Relaxed structures: Pt2Ge on ZnTe(001)

The contact is strained to fit the semiconductor's face, in one or more orientations, and the learned potential PET-MAD chose the terminations. DFT then relaxed each cell, with the semiconductor's middle held.

A periodic cell with two interfaces (Ge32Pt61Te40Zn44), relaxed in r2SCAN:
177
Lattice="4.3237 8.6474 0 -8.6474 4.3237 0 2.4625 3.6614 41.5916" pbc="T T T"
Zn -2.162 2.162 0.764
Zn -6.486 6.486 0.764
Zn -2.162 6.486 0.764
Zn 2.162 6.486 0.764
Zn -2.162 10.809 0.764
Te -6.486 4.324 2.293
Te -2.162 4.324 2.293
Te 2.162 4.324 2.293
Te -2.162 8.647 2.293
Te 2.162 8.647 2.293
Zn -4.324 4.324 3.822
Zn 0 4.324 3.822
Zn -4.324 8.647 3.822
Zn 0 8.647 3.822
Zn 4.324 8.647 3.822
Te 0 2.162 5.35
Te -4.324 6.486 5.35
Te 0 6.486 5.35
Te -4.324 10.809 5.35
Te 0 10.809 5.35
Zn -2.158 2.187 6.891
Zn -6.491 6.515 6.893
Zn -2.155 6.498 6.872
Zn 2.161 6.465 6.887
Zn -2.164 10.794 6.878
Te -6.406 4.323 8.362
Te -2.107 4.371 8.428
Te -2.201 8.633 8.431
Te 2.11 8.646 8.376
Te 2.148 4.336 8.496
Zn 4.35 8.625 9.753
Zn -0.048 8.754 9.949
Zn -4.253 4.36 9.951
Zn -4.327 8.512 10.033
Zn -0.015 4.447 10.079
Te -0.071 2.093 11.314
Te -4.236 10.822 11.353
Te 0.064 10.882 11.469
Te -4.485 6.378 11.625
Te 0.007 6.698 11.637
Zn 2.34 7.505 12.723
Zn -2.186 11.727 12.787
Pt 2.231 10.064 12.939
Pt -6.797 5.803 13.068
Zn -2.935 5.808 13.706
Pt -0.889 7.433 14.08
Ge 4.178 9.196 14.172
Ge 1.264 3.432 14.466
Zn -5.237 4.489 14.498
Pt -4.361 11.079 14.47
Pt -0.857 4.678 14.608
Pt 1.45 6.094 14.725
Ge -2.985 8.663 14.68
Pt 1.199 11.909 14.731
Ge 0.712 9.364 14.768
Pt -1.483 10.6 15.009
Pt -5.303 8.649 15.474
Pt -0.612 2.271 15.89
Pt -6.38 6.108 16.097
Pt -3.662 6.7 16.261
Ge 2.965 6.787 16.531
Ge -0.222 5.871 16.63
Pt -1.205 8.223 16.634
Ge -2.577 12.161 16.569
Ge -3.448 4.316 16.818
Pt 1.913 9.012 16.891
Pt -5.307 9.292 18.231
Pt 0.39 4 18.295
Ge 3.693 10.321 18.301
Pt -4.374 12.163 18.329
Pt -1.98 5.639 18.36
Ge -6.134 6.902 18.422
Ge -3.086 8.049 18.356
Pt -2.155 10.404 18.388
Pt -1.065 13.095 18.371
Ge 0.057 9.267 18.547
Pt 1.059 6.761 18.582
Pt 1.383 11.401 18.587
Pt -4.163 6.422 20.036
Pt 2.187 8.969 19.958
Pt -3.161 14.11 20.046
Pt -1.148 7.695 20.183
Ge 3.072 6.261 20.333
Ge -0.34 5.276 20.377
Ge -2.386 11.797 20.402
Ge -3.449 4.145 20.518
Pt -6.423 8.041 20.72
Pt -3.5 9.128 20.723
Pt 3.3 11.469 20.747
Pt -0.234 10.3 20.856
Pt 1.129 6.914 21.615
Pt 4.086 8.005 21.768
Pt -1.166 13.547 22.032
Pt -2.244 5.889 22.081
Ge 2.075 9.651 22.309
Ge 5.249 10.784 22.349
Ge -4.52 7.391 22.401
Ge -1.468 8.683 22.407
Pt 0.251 4.476 22.744
Pt -2.387 10.957 22.752
Pt 1.14 11.862 22.755
Pt -5.305 9.695 22.898
Pt -0.493 7.102 23.997
Pt 2.336 7.915 24.079
Pt -3.133 13.463 24.173
Ge -1.743 4.768 24.345
Ge -0.91 12.377 24.289
Pt -4.036 6.002 24.367
Pt 3.321 10.958 24.36
Pt -6.457 7.594 24.49
Pt -0.277 9.905 24.453
Pt -3.072 8.83 24.569
Ge 1.431 5.681 24.746
Ge -4.108 11.223 24.732
Ge 1.799 9.605 25.807
Pt 0.968 12.054 25.859
Ge -1.282 8.165 26.114
Ge -4.588 7.698 26.243
Ge 5.159 10.717 26.165
Pt -0.736 5.622 26.417
Pt -4.181 10.076 26.896
Pt -3.237 12.669 26.873
Pt 1.872 4.679 26.96
Pt -3.386 5.78 27.205
Pt -0.276 10.095 27.548
Pt 3.317 11.572 27.508
Ge -0.877 12.555 27.497
Pt 2.557 8.895 27.981
Pt -1.727 14.855 28.09
Ge 1.478 6.772 28.211
Pt -1.03 7.558 28.502
Ge -2.451 9.834 28.649
Ge -1.42 5.081 28.786
Pt -4.089 7.992 28.898
Zn 0.991 3.549 29.145
Zn 4.67 9.741 29.092
Pt 1.046 12.181 29.083
Pt -4.227 11.468 29.17
Zn 0.882 9.706 29.758
Zn -0.039 14.34 30.008
Zn 3 5.336 30.126
Pt 0.464 5.783 30.265
Te 4.581 8.218 31.569
Te 0.296 12.149 31.63
Te -4.075 7.844 31.667
Te 0.367 8.021 31.68
Te 4.64 12.214 31.78
Zn -1.846 8.041 33.138
Zn -1.97 12.253 33.071
Zn 2.527 7.987 33.193
Zn 2.417 12.35 33.192
Zn -6.214 7.926 33.277
Te 2.479 5.819 34.718
Te -1.862 5.87 34.691
Te -1.87 10.162 34.697
Te 2.462 10.164 34.722
Te -1.852 14.381 34.72
Zn 0.301 5.823 36.241
Zn -4.023 10.147 36.241
Zn 0.301 10.147 36.241
Zn 4.624 10.147 36.241
Zn 0.301 14.471 36.241
Te -4.023 7.985 37.77
Te 0.301 7.985 37.77
Te -4.023 12.309 37.77
Te 0.301 12.309 37.77
Te 4.624 12.309 37.77
Zn -6.185 7.985 39.299
Zn -1.861 7.985 39.299
Zn 2.462 7.985 39.299
Zn -1.861 12.309 39.299
Zn 2.462 12.309 39.299
Te -1.861 5.823 40.827
Te 2.462 5.823 40.827
Te -1.861 10.147 40.827
Te 2.462 10.147 40.827
Te -1.861 14.471 40.827

A periodic cell with two interfaces (Ge40Pt82Te49Zn54), relaxed in r2SCAN:
225
Lattice="4.3237 8.6474 0 -8.6474 8.6474 0 -4.7782 1.4618 43.407" pbc="T T T"
Zn -2.162 2.162 0.764
Zn -6.486 6.486 0.764
Zn -2.162 6.486 0.764
Zn 2.162 6.486 0.764
Zn -6.486 10.809 0.764
Zn -2.162 10.809 0.764
Te -2.162 4.324 2.293
Te -6.486 8.647 2.293
Te -2.162 8.647 2.293
Te 2.162 8.647 2.293
Te -6.486 12.971 2.293
Te -2.162 12.971 2.293
Zn -4.324 4.324 3.822
Zn 0 4.324 3.822
Zn -8.647 8.647 3.822
Zn -4.324 8.647 3.822
Zn 0 8.647 3.822
Zn -4.324 12.971 3.822
Te 0 2.162 5.35
Te -4.324 6.486 5.35
Te 0 6.486 5.35
Te -4.324 10.809 5.35
Te 0 10.809 5.35
Te -4.324 15.133 5.35
Zn -2.157 2.15 6.895
Zn -2.163 6.44 6.879
Zn -6.486 6.497 6.874
Zn 2.158 6.465 6.889
Zn -2.157 10.829 6.867
Zn -6.49 10.861 6.896
Te -2.129 8.637 8.33
Te 2.208 8.624 8.403
Te -6.563 8.67 8.365
Te -2.163 12.987 8.405
Te -2.145 4.296 8.452
Te -6.505 12.997 8.474
Zn -4.341 8.719 9.739
Zn -4.338 4.298 9.946
Zn 0.027 8.529 9.86
Zn -8.652 8.621 10.039
Zn -4.29 13.14 9.977
Zn -0.021 4.259 10.069
Te -4.294 6.625 11.289
Te -4.497 10.86 11.29
Te -0.04 10.651 11.411
Te 0.098 6.476 11.543
Te -8.745 10.74 11.638
Te -4.214 15.181 11.652
Zn -2.328 10.295 12.666
Zn -2.154 6.88 12.874
Zn -6.212 7.125 13.121
Zn -2.334 1.546 13.225
Zn -6.53 10.679 13.224
Zn -6.453 15.088 13.303
Te -3.902 4.462 14.003
Pt -4.113 11.336 14.307
Pt -2.994 8.682 14.496
Pt -6.435 12.781 14.726
Ge -0.222 3.9 14.824
Pt -5.827 8.923 14.919
Pt 1.502 8.346 14.957
Ge -3.4 13.563 15.05
Pt -1.937 5.67 15.145
Ge -8.17 8.516 15.232
Pt -5.517 5.974 15.316
Pt 0.389 10.885 15.324
Ge -0.864 7.957 15.381
Pt -1.129 1.746 15.528
Ge -2.074 10.853 15.493
Pt -5.233 15.164 15.58
Pt 0.642 5.956 16.212
Pt -7.232 10.808 16.735
Ge -5.004 9.508 17.165
Pt -1.156 12.543 17.209
Ge -6.146 13.205 17.264
Pt -0.841 3.861 17.375
Ge -4.11 6.179 17.416
Pt -6.332 7.433 17.435
Ge -3.109 2.788 17.532
Pt -0.141 9.175 17.47
Pt -3.73 13.82 17.525
Pt -8.914 8.504 17.647
Ge -6.84 16.294 17.642
Pt -1.71 6.835 17.697
Pt -2.712 10.202 17.747
Pt -4.974 11.51 18.622
Ge -8.573 10.652 18.898
Pt -3.033 4.652 19.132
Pt -2.283 1.183 19.214
Pt -3.929 8.097 19.152
Ge -2.662 12.325 19.256
Ge -0.714 5.333 19.507
Pt -6.459 9.404 19.54
Pt -5.598 14.982 19.462
Ge -7.613 7.102 19.554
Ge -1.604 8.8 19.586
Pt -7.251 12.702 19.55
Pt -5.523 5.74 19.663
Pt -0.442 11.102 19.698
Pt 0.495 7.488 19.802
Pt -1.134 3.169 20.909
Pt -8.939 8.838 20.921
Pt -3.069 10.435 20.911
Pt -2.184 6.764 21.063
Pt -3.768 13.598 21.142
Ge -5.186 9.414 21.62
Ge -3.394 2.645 21.668
Ge -4.399 6.12 21.743
Ge -6.066 13.17 21.667
Ge -6.665 16.41 21.684
Pt -6.675 7.363 21.89
Pt -0.597 9.095 21.944
Pt -7.239 10.868 21.901
Pt -8.403 14.168 21.937
Pt -1.372 12.574 21.977
Pt -2.75 4.731 23.112
Pt -4.624 11.516 23.086
Pt -3.591 8.197 23.164
Pt -10.459 9.928 23.184
Ge -8.165 8.754 23.326
Ge -2.288 10.419 23.346
Ge -9.031 12.107 23.285
Pt -5.108 15.06 23.296
Ge -1.327 6.984 23.41
Ge -3.091 13.514 23.685
Pt -7.699 16.264 23.899
Pt -0.038 11.057 23.977
Pt -5.322 6.062 24.054
Pt -6.856 12.849 24.073
Pt -5.956 9.211 24.192
Pt -1.581 3.317 25.332
Pt -9.341 8.369 25.404
Ge -2.815 1.057 25.539
Ge -3.779 4.509 25.452
Pt -2.59 6.691 25.494
Pt -3.446 10.025 25.5
Ge -5.492 11.374 25.685
Pt -1.831 12.433 25.722
Pt -8.663 14.264 25.687
Ge -6.294 14.876 25.652
Pt -0.863 8.945 25.796
Pt -4.339 13.501 25.907
Pt -7.833 10.77 25.962
Pt -6.951 7.127 26.093
Ge -4.614 7.889 26.076
Pt -3.953 2.657 27.166
Pt -7.354 16.444 27.283
Ge -2.005 10.464 27.405
Pt -4.696 5.787 27.481
Ge -1.09 7.188 27.547
Pt -5.728 9.585 27.479
Ge -7.973 12.677 27.471
Pt -10.035 10.096 27.632
Pt -1.866 4.81 27.732
Ge -8.071 8.669 27.657
Ge -7.187 5.276 27.836
Pt -6.025 14.004 28.148
Pt -5.816 3.61 29.079
Ge -2.652 3.021 29.213
Pt -2.903 6.96 29.317
Pt -6.064 11.63 29.404
Pt -8.286 6.873 29.458
Ge -6.43 16.057 29.514
Pt -8.882 11.808 29.587
Pt -5.57 7.518 29.684
Pt -2.129 9.564 29.66
Ge -4.548 9.675 29.65
Pt -0.271 7.544 29.924
Pt -7.509 9.42 29.989
Ge -4.402 5.323 30.291
Pt 0.404 10.102 30.456
Ge -4.785 13.44 30.534
Zn -9.864 13.933 30.503
Zn -9.873 9.681 30.646
Pt -7.2 13.95 30.818
Pt -3.679 11.403 31.124
Pt -6.661 5.232 31.206
Zn -7.32 11.55 31.637
Pt -3.029 3.735 31.711
Zn -2.134 7.834 31.696
Zn -1.202 11.653 31.669
Zn -6.938 7.823 31.868
Pt -7.074 16.749 31.901
Te -2.678 9.957 33.317
Te -2.633 5.762 33.383
Te -11.229 10.235 33.447
Te -7.021 14.552 33.395
Te -6.938 9.966 33.583
Te -6.931 5.876 33.718
Zn -0.483 10.093 34.925
Zn -4.74 10.114 35.02
Zn -9.161 14.407 34.956
Zn -4.89 14.415 34.962
Zn -4.697 5.796 35.059
Zn -9.104 10.089 35.057
Te -4.771 3.59 36.508
Te -9.134 7.916 36.537
Te -9.098 12.282 36.526
Te -4.784 12.273 36.517
Te -9.117 16.587 36.484
Te -4.752 7.96 36.554
Zn -6.94 7.947 38.057
Zn -2.616 7.947 38.057
Zn -11.264 12.271 38.057
Zn -6.94 12.271 38.057
Zn -2.616 12.271 38.057
Zn -6.94 16.595 38.057
Te -6.94 5.785 39.585
Te -2.616 5.785 39.585
Te -11.264 10.109 39.585
Te -6.94 10.109 39.585
Te -2.616 10.109 39.585
Te -6.94 14.433 39.585
Zn -4.778 5.785 41.114
Zn -9.102 10.109 41.114
Zn -4.778 10.109 41.114
Zn -0.455 10.109 41.114
Zn -9.102 14.433 41.114
Zn -4.778 14.433 41.114
Te -4.778 3.624 42.643
Te -9.102 7.947 42.643
Te -4.778 7.947 42.643
Te -9.102 12.271 42.643
Te -4.778 12.271 42.643
Te -9.102 16.595 42.643
